Relaxed surfaces of LaCaNiTaO6 (P21)

Miller indices refer to the conventional cell with roughly a = 5.5 Å, b = 5.6 Å, c = 7.9 Å, beta = 90.2°. A slab's termination, or an adsorbate's site, needn't be the most stable one. Unless it was free, the lattice is the bulk crystal's, which may come from another functional.

A (102) slab (16 Ca, 16 La, 16 Ni, 96 O and 16 Ta atoms), relaxed in r2SCAN+U:
160
Lattice="5.6325 0 0 0 27.214 0 0 0 29.9831" pbc="T T F"
Ni 2.419 11.132 8.413
Ni 2.419 24.739 8.413
O 0.773 8.055 8.479
O 0.773 21.662 8.479
O 0.599 10.877 8.665
O 0.598 24.484 8.665
O 3.06 12.77 9.089
O 3.06 26.377 9.089
O 3.616 9.912 9.168
O 3.616 23.519 9.168
La 0.441 5.916 9.444
La 0.441 19.523 9.444
Ta 5.367 9.229 9.471
Ta 5.367 22.836 9.471
Ca 5.461 12.785 9.604
Ca 5.461 26.392 9.605
O 2.661 5.365 9.718
O 2.661 18.973 9.718
O 4.665 7.583 10.345
O 4.665 21.19 10.345
O 1.694 1.484 10.403
O 1.694 15.091 10.403
O 4.438 1.122 10.557
O 4.438 14.729 10.557
O 5.457 4.062 10.748
O 5.458 17.669 10.748
Ta 2.863 0.041 10.842
Ta 2.863 13.648 10.842
La 3.101 3.445 10.924
La 3.101 17.052 10.924
Ni 3.005 6.778 11.146
Ni 3.005 20.385 11.146
O 0.365 9.746 11.191
O 0.365 23.353 11.191
Ca 2.589 10.399 11.289
O 1.276 12.518 11.35
Ca 2.589 24.006 11.289
O 1.276 26.125 11.35
O 4.041 12.175 11.637
O 4.041 25.782 11.637
O 1.131 6.193 11.898
O 1.131 19.8 11.898
O 3.01 8.408 12.365
O 3.01 22.015 12.365
La 0.29 1.276 12.474
O 4.013 5.696 12.452
La 0.29 14.883 12.474
O 4.013 19.303 12.452
Ta 0.046 4.698 12.64
Ca 5.428 7.981 12.642
Ni 0.059 11.387 12.57
Ta 0.046 18.305 12.64
Ca 5.428 21.589 12.642
Ni 0.059 24.994 12.57
O 2.778 0.789 12.778
O 1.657 3.491 12.847
O 2.778 14.396 12.778
O 1.657 17.098 12.847
O 4.577 3.111 13.189
O 4.577 16.718 13.189
O 1.732 10.625 13.575
O 1.732 24.232 13.575
O 4.467 10.257 13.815
O 4.467 23.864 13.815
O 5.601 12.947 13.96
O 5.601 26.554 13.96
Ni 2.884 2.389 14.164
Ta 2.878 9.05 14.184
La 3.099 12.534 14.193
Ni 2.884 15.996 14.164
Ta 2.878 22.657 14.184
La 3.099 26.141 14.193
Ca 2.591 5.804 14.274
Ca 2.591 19.411 14.274
O 0.285 5.322 14.468
O 0.285 18.929 14.468
O 1.237 8.066 14.573
O 1.237 21.673 14.573
O 3.996 7.644 14.907
O 3.996 21.251 14.907
O 1.18 1.602 15.076
O 1.18 15.209 15.076
O 4.053 1.18 15.41
O 4.053 14.787 15.41
O 3.101 3.925 15.515
O 3.101 17.532 15.515
Ca 5.407 3.442 15.71
Ca 5.407 17.049 15.71
Ta 0.062 0.196 15.799
Ni 0.068 6.857 15.819
La 0.283 10.319 15.79
Ta 0.062 13.803 15.799
Ni 0.068 20.464 15.819
La 0.283 23.926 15.79
O 2.785 9.907 16.024
O 2.785 23.514 16.024
O 1.651 12.596 16.168
O 1.651 26.203 16.168
O 4.548 12.228 16.408
O 4.548 25.835 16.408
O 1.761 6.136 16.794
O 1.761 19.743 16.794
O 4.473 5.756 17.136
O 4.473 19.363 17.136
O 5.594 8.458 17.205
O 5.594 22.065 17.205
Ca 2.612 1.265 17.341
Ta 2.863 4.548 17.343
Ca 2.612 14.872 17.341
Ta 2.863 18.155 17.343
Ni 2.875 11.467 17.413
Ni 2.875 25.074 17.413
O 1.197 3.551 17.531
La 3.106 7.97 17.509
O 1.197 17.158 17.531
La 3.106 21.577 17.509
O 0.194 0.839 17.618
O 0.194 14.446 17.618
O 3.947 3.053 18.085
O 3.947 16.66 18.085
O 1.224 10.678 18.346
O 1.224 24.285 18.346
O 4.092 10.335 18.633
O 4.092 23.942 18.633
Ca 5.406 12.455 18.694
Ca 5.406 26.062 18.694
Ni 0.188 2.468 18.837
O 3.182 13.108 18.792
Ni 0.189 16.075 18.837
O 3.182 26.715 18.792
La 0.285 5.801 19.059
Ta 0.046 9.205 19.141
La 0.285 19.408 19.059
Ta 0.046 22.812 19.141
O 2.641 5.185 19.235
O 2.641 18.792 19.235
O 1.622 8.124 19.426
O 1.622 21.731 19.426
O 1.849 1.663 19.638
O 4.51 7.763 19.58
O 1.849 15.27 19.638
O 4.51 21.37 19.58
O 5.477 3.881 20.265
O 5.477 17.488 20.265
Ca 2.645 10.069 20.379
Ca 2.645 23.676 20.379
Ta 2.551 0.017 20.512
La 3.258 3.331 20.54
Ta 2.551 13.624 20.512
La 3.258 16.938 20.54
O 0.8 12.941 20.816
O 0.8 26.548 20.816
O 0.244 10.083 20.895
O 0.244 23.69 20.895
O 3.415 11.976 21.318
O 3.415 25.583 21.318
O 3.59 1.191 21.504
O 3.59 14.798 21.504
Ni 5.235 11.721 21.57
Ni 5.235 25.328 21.57

A (11-2) slab (16 Ca, 16 La, 16 Ni, 96 O and 16 Ta atoms), relaxed in r2SCAN+U with the first 64 atoms held:
160
Lattice="11.1313 0 0 -0.2404 15.7858 0 0 0 27.2337" pbc="T T F"
O 4.753 6.879 11.74
O 4.632 14.772 11.74
Ca 2.123 6.801 12.037
Ca 2.003 14.694 12.037
Ni 4.821 1.02 12.209
Ni 10.437 1.028 12.25
Ca 2.158 2.756 12.152
O 10.917 3.067 12.234
Ta 4.705 4.963 12.151
O 9.845 6.89 12.161
Ni 4.701 8.913 12.209
Ni 10.316 8.92 12.25
Ca 2.038 10.649 12.152
O 10.796 10.96 12.234
Ta 4.585 12.856 12.151
O 9.725 14.783 12.161
Ta 10.435 4.973 12.304
La 7.448 7.137 12.318
Ta 10.315 12.866 12.304
La 7.328 15.03 12.318
La 7.46 3.123 12.365
La 7.34 11.016 12.365
O 4.836 3.04 12.707
O 4.716 10.932 12.707
O 6.41 5.226 13.3
O 6.29 13.119 13.3
O 3.138 0.659 13.403
O 8.736 1.358 13.402
O 0.761 5.497 13.428
O 3.018 8.552 13.403
O 8.616 9.251 13.402
O 0.641 13.389 13.428
O 6.109 0.641 13.841
O 9.249 4.645 13.83
O 5.989 8.534 13.841
O 9.129 12.538 13.83
O 3.696 5.277 13.861
O 3.576 13.17 13.861
O 0.326 0.79 14.006
O 0.206 8.682 14.006
O 2.023 2.962 14.532
O 1.902 10.855 14.532
Ca 10.524 2.884 14.829
Ca 10.404 10.777 14.829
Ta 1.976 1.046 14.943
Ca 10.439 6.732 14.944
Ta 1.855 8.939 14.943
Ca 10.319 14.625 14.944
O 7.115 2.973 14.952
Ni 1.971 4.996 15.001
Ni 7.587 5.004 15.041
O 8.067 7.043 15.025
O 6.995 10.866 14.952
Ni 1.85 12.889 15.001
Ni 7.466 12.896 15.041
O 7.946 14.936 15.025
Ta 7.705 1.056 15.096
La 4.718 3.22 15.109
Ta 7.585 8.949 15.096
La 4.598 11.113 15.109
La 4.61 7.099 15.157
La 4.49 14.992 15.157
O 1.986 7.016 15.499
O 1.866 14.908 15.499
O 8.937 0.864 8.036
O 8.817 8.756 8.036
O 0.594 0.636 8.338
O 0.473 8.529 8.338
O 5.866 0.916 8.416
O 5.746 8.809 8.416
O 9.365 5.001 8.487
O 9.245 12.894 8.487
Ta 7.571 1.058 9.248
O 7.506 2.996 9.239
Ta 7.451 8.951 9.249
O 7.386 10.889 9.239
La 10.166 3.063 9.297
La 10.021 7.004 9.344
La 10.046 10.956 9.297
La 9.901 14.897 9.344
O 1.709 2.933 9.414
O 1.588 10.826 9.414
O 2.497 6.912 9.485
O 2.377 14.805 9.485
Ta 1.939 0.939 9.56
Ca 5.141 2.738 9.556
Ni 7.655 4.947 9.553
Ca 4.841 7.148 9.562
Ta 1.819 8.832 9.56
Ca 5.021 10.631 9.556
Ni 7.535 12.84 9.553
Ca 4.721 15.041 9.562
Ni 1.957 4.919 9.676
Ni 1.837 12.812 9.676
O 7.454 6.973 9.809
O 7.334 14.866 9.808
O 3.69 1.326 10.464
O 5.778 4.705 10.523
O 3.569 9.219 10.464
O 5.658 12.598 10.524
O 9.216 1.277 10.606
O 0.298 5.287 10.566
O 9.096 9.17 10.606
O 0.178 13.18 10.566
O 1.009 0.697 11.133
O 6.487 1.282 11.113
O 0.889 8.59 11.133
O 6.367 9.175 11.113
O 8.787 4.606 11.157
O 3.04 4.675 11.243
O 8.667 12.499 11.157
O 2.919 12.568 11.243
O 3.714 1.269 16.023
O 3.594 9.162 16.023
O 0.256 4.712 16.083
O 5.911 5.291 16.137
O 0.135 12.605 16.083
O 5.791 13.184 16.137
O 9.164 1.611 16.212
O 9.043 9.504 16.212
O 3.241 4.608 16.616
O 3.121 12.501 16.616
O 6.603 0.796 16.717
O 1.034 1.374 16.714
O 6.483 8.688 16.717
O 0.913 9.267 16.714
O 8.679 4.812 16.793
O 8.559 12.705 16.793
Ca 7.607 6.698 17.422
Ca 7.487 14.591 17.422
Ni 10.444 1.126 17.544
O 10.105 6.979 17.531
Ni 10.324 9.019 17.544
O 9.985 14.872 17.531
Ca 7.497 3.115 17.561
Ca 7.377 11.008 17.561
Ni 4.746 1.102 17.738
O 5.195 3.063 17.694
Ta 10.453 4.912 17.657
O 4.489 6.957 17.659
Ni 4.626 8.995 17.738
O 5.075 10.956 17.694
Ta 10.333 12.805 17.657
O 4.369 14.85 17.659
Ta 4.935 5.018 18.009
La 2.149 7.073 18.017
Ta 4.815 12.911 18.009
La 2.029 14.966 18.017
O 10.334 3.072 18.217
La 2.213 3.157 18.23
La 2.093 11.05 18.23
O 10.213 10.965 18.217
O 3.068 1.159 18.85
O 6.621 5.175 18.789
O 0.77 5.283 18.81
O 2.948 9.052 18.85
O 6.5 13.068 18.789
O 0.65 13.175 18.81
O 3.566 4.859 19.256
O 3.446 12.752 19.256

A (010) slab (8 Ca, 8 La, 8 Ni, 48 O and 8 Ta atoms), relaxed in r2SCAN+U with the first 32 atoms held:
80
Lattice="9.6011 0 0 -3.2712 9.0711 0 0 0 27.2935" pbc="T T F"
Ca 7.16 3.326 11.992
Ca 0.724 7.862 11.992
O 2.583 3.806 12.153
O 5.748 8.342 12.153
Ta 7.106 0.06 12.261
Ni 4.012 2.253 12.264
Ta 0.67 4.595 12.261
Ni -2.424 6.789 12.264
O 5.305 0.679 12.45
O -1.131 5.214 12.45
La 0.819 1.173 12.49
La 3.984 5.708 12.49
O 7.82 1.497 13.386
O 1.384 6.032 13.386
O 5.266 3.438 13.452
O -1.17 7.974 13.452
O 0.427 3.376 13.841
O 3.592 7.912 13.841
O 3.017 1.5 13.928
O 6.182 6.036 13.928
Ca 5.606 1.209 14.809
Ca -0.83 5.745 14.809
O 0.582 0.729 14.969
O 3.747 5.265 14.969
Ni 8.754 2.282 15.08
Ta 5.66 4.476 15.077
Ni 2.318 6.818 15.08
Ta -0.776 9.011 15.077
La 2.346 3.363 15.306
O 7.461 3.857 15.266
La 5.511 7.898 15.306
O 1.025 8.392 15.266
O 5.308 3.217 7.991
O -1.128 7.752 7.992
O 3.16 1.467 8.452
O 6.325 6.003 8.452
Ca 5.341 1.304 9.248
Ca -1.096 5.839 9.249
Ta 5.614 4.448 9.277
Ta -0.822 8.984 9.277
O 0.527 0.777 9.402
O 3.692 5.313 9.401
Ni 8.728 2.18 9.706
La 2.513 3.235 9.737
O 7.494 3.755 9.659
Ni 2.292 6.716 9.706
La 5.678 7.77 9.737
O 1.059 8.291 9.659
O 7.422 1.004 10.536
O 0.986 5.541 10.536
O 4.88 3.072 10.63
O -1.556 7.608 10.63
O 2.743 1.148 11.099
O 0.157 3.027 11.111
O 5.908 5.683 11.099
O 3.323 7.563 11.111
O 7.519 1.022 16.225
O 5.013 2.982 16.2
O 1.082 5.557 16.225
O -1.423 7.518 16.2
O 2.681 1.047 16.771
O 0.124 3.026 16.761
O 5.845 5.584 16.771
O 3.289 7.561 16.761
Ca 7.366 3.235 17.466
Ca 0.93 7.772 17.466
Ni 4.013 2.164 17.643
Ni 7.178 6.7 17.643
O 2.752 3.736 17.723
O 5.917 8.272 17.723
Ta 7.08 0.068 18.05
Ta 0.642 4.604 18.05
O 5.262 0.721 18.085
O -1.176 5.256 18.085
La 0.643 1.312 18.232
La 3.806 5.846 18.231
O 7.968 1.536 18.834
O 1.531 6.073 18.833
O 0.606 3.305 19.37
O 3.772 7.839 19.37

A (100) slab (8 Ca, 8 La, 8 Ni, 48 O and 8 Ta atoms), relaxed in r2SCAN+U:
80
Lattice="5.6325 0 0 0 15.7474 0 0 0 27.097" pbc="T T F"
O 1.346 1.865 8.073
O 1.346 9.739 8.073
O 3.966 2.245 8.412
O 3.966 10.119 8.412
La 2.806 0.286 9.164
O 5.343 7.793 9.248
La 2.805 8.16 9.164
O 5.343 15.667 9.248
Ta 5.586 1.986 9.296
Ta 5.586 9.86 9.296
Ca 2.536 3.663 9.535
Ca 2.536 11.536 9.535
Ni 0.105 5.897 9.707
Ni 0.105 13.771 9.707
O 0.224 3.904 9.752
O 0.224 11.777 9.752
O 1.982 6.087 10.233
O 1.982 13.96 10.233
O 1.595 1.559 10.633
O 1.595 9.432 10.633
O 4.513 1.753 11.079
O 4.514 9.626 11.079
O 4.559 6.022 11.204
O 4.559 13.895 11.204
O 2.912 3.883 11.761
O 2.912 11.757 11.762
La 0.139 0.069 12.116
Ta 2.815 5.768 12.133
La 0.139 7.943 12.116
Ta 2.815 13.642 12.133
Ca 5.342 3.832 12.159
Ca 5.342 11.706 12.159
Ni 2.801 1.931 12.259
Ni 2.801 9.805 12.259
O 2.71 7.748 12.545
O 2.71 15.621 12.545
O 1.115 5.576 13.071
O 1.115 13.449 13.071
O 1.02 2.225 13.325
O 1.02 10.099 13.325
O 3.836 5.546 13.772
O 3.836 13.42 13.772
O 3.931 2.196 14.026
O 3.931 10.07 14.026
O 5.526 0.024 14.552
O 5.526 7.898 14.552
Ni 5.617 5.841 14.838
Ni 5.617 13.714 14.838
Ca 2.526 3.939 14.938
Ca 2.526 11.813 14.938
Ta 5.632 2.003 14.964
La 2.955 7.703 14.981
Ta 5.631 9.877 14.964
La 2.955 15.576 14.98
O 0.095 3.888 15.335
O 0.095 11.762 15.335
O 1.743 1.75 15.893
O 1.743 9.624 15.893
O 1.697 6.019 16.018
O 1.697 13.893 16.018
O 4.411 6.213 16.464
O 4.411 14.087 16.464
O 4.798 1.685 16.864
O 4.798 9.559 16.864
O 3.04 3.868 17.345
O 3.04 11.742 17.345
Ni 2.921 1.874 17.389
Ni 2.921 9.748 17.389
Ca 5.352 4.109 17.562
Ca 5.352 11.982 17.562
Ta 2.77 5.785 17.801
O 2.527 7.852 17.849
Ta 2.77 13.659 17.801
O 2.527 15.726 17.849
La 5.622 7.485 17.933
La 5.622 15.359 17.933
O 1.149 5.526 18.684
O 1.149 13.4 18.684
O 4.163 5.906 19.024
O 4.163 13.78 19.024

A (101) slab (8 Ca, 8 La, 8 Ni, 48 O and 8 Ta atoms), relaxed in r2SCAN+U:
80
Lattice="5.6325 0 0 0 9.6429 0 0 0 33.6584" pbc="T T F"
Ni 2.681 5.886 8.301
O 3.18 7.645 8.434
O 5.337 2.895 8.53
O 1.02 5.379 8.83
La 3.137 2.309 8.981
O 1.674 0.485 9.079
Ca 5.31 7.175 9.328
O 4.353 0.264 9.411
O 3.917 5.061 9.444
Ta 2.813 8.85 9.924
Ta 0.009 4.083 9.963
O 1.61 3.148 10.649
O 1.236 7.958 10.75
La 0.248 0.873 11.12
O 4.485 2.882 11.092
O 3.944 7.708 11.17
Ca 2.535 5.763 11.32
O 2.708 0.561 11.544
O 0.17 5.396 11.481
Ni 2.829 2.491 12.325
Ni 0.008 7.255 12.312
O 3.007 4.369 13.069
O 5.545 9.195 13.12
O 1.099 2.095 13.43
Ca 5.398 4.082 13.384
O 1.692 6.855 13.471
La 3.056 8.868 13.45
O 4 1.789 13.9
O 4.419 6.61 13.864
Ta 0.002 0.976 14.616
Ta 2.829 5.582 14.56
O 1.179 4.767 15.23
O 1.605 9.569 15.255
La 0.246 7.357 15.639
Ca 2.556 2.523 15.662
O 3.925 4.481 15.724
O 4.498 9.323 15.653
O 2.719 6.996 16.038
O 0.201 2.157 16.112
Ni 0.013 4.066 16.817
Ni 2.83 8.961 16.842
O 3.017 1.228 17.547
O 5.535 6.032 17.62
O 1.109 8.546 17.934
Ca 5.373 0.861 17.997
O 1.681 3.705 18.006
La 3.062 5.671 18.02
O 4.421 3.458 18.404
O 3.995 8.261 18.429
Ta 2.818 2.408 19.043
Ta 0.012 7.445 19.099
O 1.184 1.596 19.759
O 1.602 6.418 19.794
O 3.916 1.29 20.228
La 0.24 4.159 20.209
O 4.508 6.172 20.187
Ca 2.581 8.946 20.273
O 2.728 3.832 20.539
O 0.191 8.659 20.589
Ni 0.013 0.894 21.333
Ni 2.824 5.772 21.346
O 5.524 2.823 22.115
O 2.987 7.632 22.177
Ca 5.352 7.265 22.338
La 3.064 2.511 22.539
O 1.127 5.32 22.489
O 1.669 0.503 22.565
O 4.052 5.069 22.908
O 4.427 0.236 23.009
Ta 5.629 4.178 23.734
Ta 2.825 8.944 23.696
O 1.538 3.123 24.247
O 1.101 7.967 24.214
Ca 2.493 5.851 24.331
O 4.491 2.9 24.58
La 0.321 1.076 24.677
O 3.835 7.648 24.829
O 2.522 0.49 25.128
O 0.363 5.384 25.224
Ni 5.497 7.143 25.357

A (001) slab (8 Ca, 8 La, 8 Ni, 48 O and 8 Ta atoms), relaxed in r2SCAN+U:
80
Lattice="5.6325 0 0 0 11.0613 0 0 0 31.4497" pbc="T T F"
O 3.248 1.794 7.847
O 3.248 7.325 7.847
Ca 5.445 1.598 8.363
Ca 5.445 7.129 8.363
O 1.284 0.199 9.373
O 1.284 5.73 9.373
Ta 2.801 1.392 9.586
Ta 2.801 6.922 9.586
O 4.212 0.052 9.696
O 4.212 5.583 9.696
Ni 0.038 4.276 9.95
Ni 0.038 9.806 9.95
O 1.453 2.839 10.006
O 1.453 8.37 10.006
O 4.338 2.709 10.193
O 4.338 8.239 10.193
O 2.629 0.995 11.716
La 2.97 4.158 11.707
O 2.629 6.526 11.716
La 2.97 9.689 11.707
La 0.167 1.476 11.824
La 0.167 7.007 11.824
O 5.58 4.632 11.886
O 5.58 10.162 11.886
O 4.439 2.634 13.392
O 1.561 3.082 13.37
O 4.439 8.165 13.392
O 1.561 8.612 13.37
Ni 2.773 1.438 13.767
Ni 2.773 6.968 13.767
Ta 5.588 4.198 13.886
Ta 5.588 9.729 13.886
O 1.068 0.269 14.145
O 3.963 5.276 14.091
O 1.068 5.799 14.145
O 3.963 10.806 14.091
Ca 5.33 1.369 15.741
O 2.966 1.976 15.741
O 0.149 3.664 15.709
Ca 2.513 4.271 15.709
Ca 5.33 6.899 15.741
O 2.966 7.507 15.741
O 0.149 9.194 15.709
Ca 2.513 9.802 15.709
O 3.885 5.371 17.305
O 3.885 10.902 17.305
O 1.146 0.364 17.358
O 1.146 5.895 17.358
Ta 2.772 1.442 17.564
Ta 2.772 6.972 17.564
Ni 5.589 4.202 17.682
Ni 5.589 9.733 17.682
O 4.377 2.558 18.079
O 1.623 3.005 18.058
O 4.377 8.089 18.08
O 1.623 8.536 18.058
O 2.764 1.008 19.564
La 2.983 4.163 19.625
O 2.764 6.539 19.564
La 2.983 9.694 19.625
La 0.153 1.482 19.743
O 5.445 4.644 19.734
La 0.153 7.012 19.743
O 5.445 10.175 19.733
O 1.521 2.931 21.256
O 1.521 8.462 21.257
O 4.269 2.801 21.444
O 4.269 8.331 21.444
Ni 2.854 1.364 21.5
Ni 2.854 6.895 21.5
O 1.395 0.057 21.754
O 1.395 5.588 21.754
Ta 5.617 4.248 21.863
Ta 5.617 9.779 21.863
O 4.1 5.441 22.077
O 4.1 10.971 22.077
Ca 2.629 4.041 23.087
Ca 2.629 9.572 23.087
O 0.432 3.845 23.603
O 0.432 9.376 23.603

A (100) slab (8 Ca, 8 La, 8 Ni, 48 O and 8 Ta atoms), relaxed in r2SCAN+U:
80
Lattice="5.6325 0 0 0 15.7474 0 0 0 26.3028" pbc="T T F"
O 4.759 1.899 8.146
O 4.631 5.889 8.135
O 4.759 9.772 8.146
O 4.632 13.762 8.135
O 2.515 3.985 8.411
O 2.515 11.858 8.411
La 0.09 0.069 8.848
Ca 0.176 3.858 8.784
La 0.09 7.943 8.848
Ca 0.176 11.732 8.785
Ni 3.04 2.115 9.038
Ni 3.039 9.989 9.038
Ta 3 5.701 9.108
O 2.684 7.685 9.122
Ta 3 13.575 9.108
O 2.684 15.559 9.122
O 1.223 5.599 10.091
O 1.223 13.472 10.092
O 1.156 2.177 10.218
O 1.156 10.05 10.218
O 3.866 5.453 10.727
O 3.866 13.326 10.727
O 3.877 2.297 10.824
O 3.877 10.171 10.824
O 5.379 0.023 11.203
O 5.379 7.897 11.203
Ni 5.618 5.867 11.734
La 2.92 7.868 11.743
Ni 5.618 13.74 11.734
La 2.92 15.742 11.743
Ta 5.573 2.016 11.759
Ca 2.458 3.911 11.772
Ta 5.573 9.89 11.759
Ca 2.458 11.784 11.772
O 0.151 3.857 12.271
O 0.151 11.731 12.271
O 1.484 1.476 12.936
O 1.484 9.35 12.937
O 1.609 6.273 12.957
O 1.609 14.146 12.957
O 4.426 1.524 13.346
O 4.425 9.398 13.346
O 4.3 6.321 13.366
O 4.3 14.195 13.366
O 2.967 3.939 14.031
O 2.967 11.813 14.031
Ca 5.275 3.886 14.531
Ta 2.757 5.781 14.543
Ca 5.274 11.76 14.531
Ta 2.757 13.654 14.543
Ni 2.802 1.93 14.569
La 0.104 7.803 14.559
Ni 2.802 9.804 14.569
La 0.104 15.677 14.56
O 2.563 7.774 15.1
O 2.563 15.648 15.1
O 1.061 5.5 15.478
O 1.061 13.374 15.478
O 1.05 2.344 15.576
O 1.05 10.218 15.576
O 3.972 5.621 16.084
O 3.972 13.494 16.084
O 4.039 2.199 16.211
O 4.039 10.072 16.211
O 5.501 0.112 17.181
Ta 0.183 2.096 17.195
O 5.501 7.986 17.181
Ta 0.183 9.97 17.195
Ni 0.223 5.682 17.265
Ni 0.223 13.556 17.265
Ca 2.992 3.939 17.518
La 2.906 7.728 17.455
Ca 2.992 11.813 17.518
La 2.906 15.601 17.455
O 5.331 3.812 17.892
O 5.331 11.686 17.892
O 1.816 1.908 18.167
O 1.943 5.898 18.156
O 1.815 9.782 18.168
O 1.942 13.772 18.157

A (10-1) slab (8 Ca, 8 La, 8 Ni, 48 O and 8 Ta atoms), relaxed in r2SCAN+U:
80
Lattice="5.6325 0 0 0 9.6011 0 0 0 33.7534" pbc="T T F"
Ni 0.151 9.042 8.336
O 1.938 9.451 8.42
O 0.936 4.93 8.609
O 4.548 0.675 8.855
La 0.35 2.639 8.909
O 3.848 5.323 9.234
Ca 2.478 7.065 9.162
O 2.595 2.548 9.319
O 0.109 7.537 9.421
Ta 2.851 0.705 9.996
Ta 5.529 5.697 9.987
O 5.514 3.779 10.818
O 3.076 8.526 10.774
O 1.169 1.038 10.994
La 3 4.013 11.208
O 1.576 5.978 11.191
Ca 5.322 8.805 11.433
O 3.927 1.398 11.509
O 4.501 6.241 11.674
Ni 5.611 2.312 12.324
Ni 2.823 7.194 12.353
O 1.645 3.293 13.09
O 1.154 8.129 13.153
Ca 2.549 0.732 13.325
O 4.377 3.574 13.425
La 0.221 5.501 13.433
O 4.009 8.45 13.55
O 0.189 1.009 13.882
O 2.686 5.732 13.877
Ta 0.015 8.832 14.59
Ta 2.807 3.814 14.654
O 2.997 2.01 15.262
O 5.522 6.913 15.339
O 1.191 4.202 15.711
Ca 5.358 2.323 15.817
La 3.042 7.148 15.755
O 1.574 9.077 15.808
O 3.942 4.528 16.085
O 4.5 9.374 16.131
Ni 2.819 0.754 16.87
Ni 0.003 5.47 16.883
O 1.683 6.451 17.622
O 1.126 1.695 17.668
Ca 2.541 3.901 17.936
O 4.39 6.748 17.945
O 4.007 2.021 18.042
La 0.226 8.676 17.999
O 2.706 8.911 18.415
O 0.181 4.213 18.491
Ta 5.624 2.41 19.099
Ta 2.832 6.993 19.164
O 5.502 0.492 19.876
O 3.005 5.215 19.871
O 1.193 7.374 20.204
La 3.037 0.722 20.321
O 1.561 2.649 20.329
Ca 5.366 5.491 20.429
O 3.97 7.696 20.601
O 4.461 2.931 20.663
Ni 2.795 3.912 21.429
Ni 0.007 8.631 21.4
O 1.685 9.583 22.079
O 1.111 4.825 22.245
Ca 2.506 7.019 22.32
La 0.184 2.211 22.545
O 4.392 0.245 22.562
O 3.986 5.186 22.759
O 2.698 2.445 22.936
O 0.26 7.299 22.98
Ta 2.713 0.526 23.766
Ta 0.034 5.519 23.757
O 2.925 8.287 24.332
O 5.411 3.675 24.434
O 1.032 0.901 24.519
Ca 5.295 8.76 24.591
La 3.166 3.585 24.844
O 1.732 5.548 24.898
O 3.752 1.294 25.144
O 4.754 6.374 25.333
Ni 2.967 6.783 25.418
